Relaxed surfaces of ScTi2N (Cmmm)

Miller indices refer to the conventional cell with roughly a = 4.6 Å, b = 8.7 Å, c = 3.1 Å. A slab's termination, or an adsorbate's site, needn't be the most stable one. Unless it was free, the lattice is the bulk crystal's, which may come from another functional.

A (100) slab (7 N, 7 Sc and 14 Ti atoms), relaxed in r2SCAN:
28
Lattice="3.0389 0 0 0 8.6748 0 0 0 28.6637" pbc="T T F"
N 0 4.337 7.349
Sc 0 0 7.545
Ti 1.519 3.003 7.52
Ti 1.519 5.671 7.52
N 0 0 9.747
Ti 1.519 1.374 9.72
Sc 0 4.337 9.725
Ti 1.519 7.3 9.72
Sc 0 0 12.031
Ti 1.519 2.961 12.044
N 0 4.337 12.028
Ti 1.519 5.714 12.044
N 0 0 14.332
Ti 1.519 1.371 14.332
Sc 0 4.337 14.332
Ti 1.519 7.303 14.332
Sc 0 0 16.632
Ti 1.519 2.961 16.62
N 0 4.337 16.636
Ti 1.519 5.714 16.62
N 0 0 18.917
Ti 1.519 1.374 18.944
Sc 0 4.337 18.938
Ti 1.519 7.3 18.944
Sc 0 0 21.119
Ti 1.519 3.003 21.144
Ti 1.519 5.671 21.144
N 0 4.337 21.314

A (110) slab (4 N, 4 Sc and 8 Ti atoms), relaxed in r2SCAN with the first 6 atoms held:
16
Lattice="3.0389 0 0 0 4.9067 0 0 0 29.7375" pbc="T T F"
Ti 1.519 4.433 12.891
N 0 3.217 13.533
Ti 1.519 2.002 14.176
Sc 0 4.29 15.561
Ti 1.519 1.671 16.946
N 0 0.456 17.589
Sc 0 4.863 7.604
Ti 1.519 2.282 8.859
N 0 1.093 9.484
Ti 1.519 4.734 10.1
Sc 0 2.13 11.518
Ti 1.519 4.152 18.232
Sc 0 1.588 19.613
Ti 1.519 3.887 21.051
N 0 2.679 21.716
Ti 1.519 1.482 22.158

A (021) slab (6 N, 6 Sc and 12 Ti atoms), relaxed in r2SCAN:
24
Lattice="4.5879 0 0 2.294 5.2961 0 0 0 28.2552" pbc="T T F"
Ti 4.588 3.729 7.571
N 4.588 1.856 7.919
Sc 2.294 1.924 7.954
Ti 2.294 5.156 8.419
Ti 4.588 2.081 10.015
Sc 2.294 0.077 10.371
N 4.588 0.079 10.42
Ti 2.294 3.37 10.846
Ti 4.588 0.312 12.444
N 2.294 3.62 12.89
Sc 4.588 3.628 12.882
Ti 2.294 1.627 13.331
Ti 2.294 3.864 14.924
N 2.294 1.87 15.365
Sc 4.588 1.862 15.373
Ti 4.588 5.178 15.811
Ti 2.294 2.12 17.409
N 2.294 0.116 17.835
Sc 4.588 0.117 17.884
Ti 4.588 3.409 18.24
Ti 2.294 0.334 19.836
Sc 2.294 3.566 20.301
N 4.588 3.634 20.336
Ti 4.588 1.761 20.684
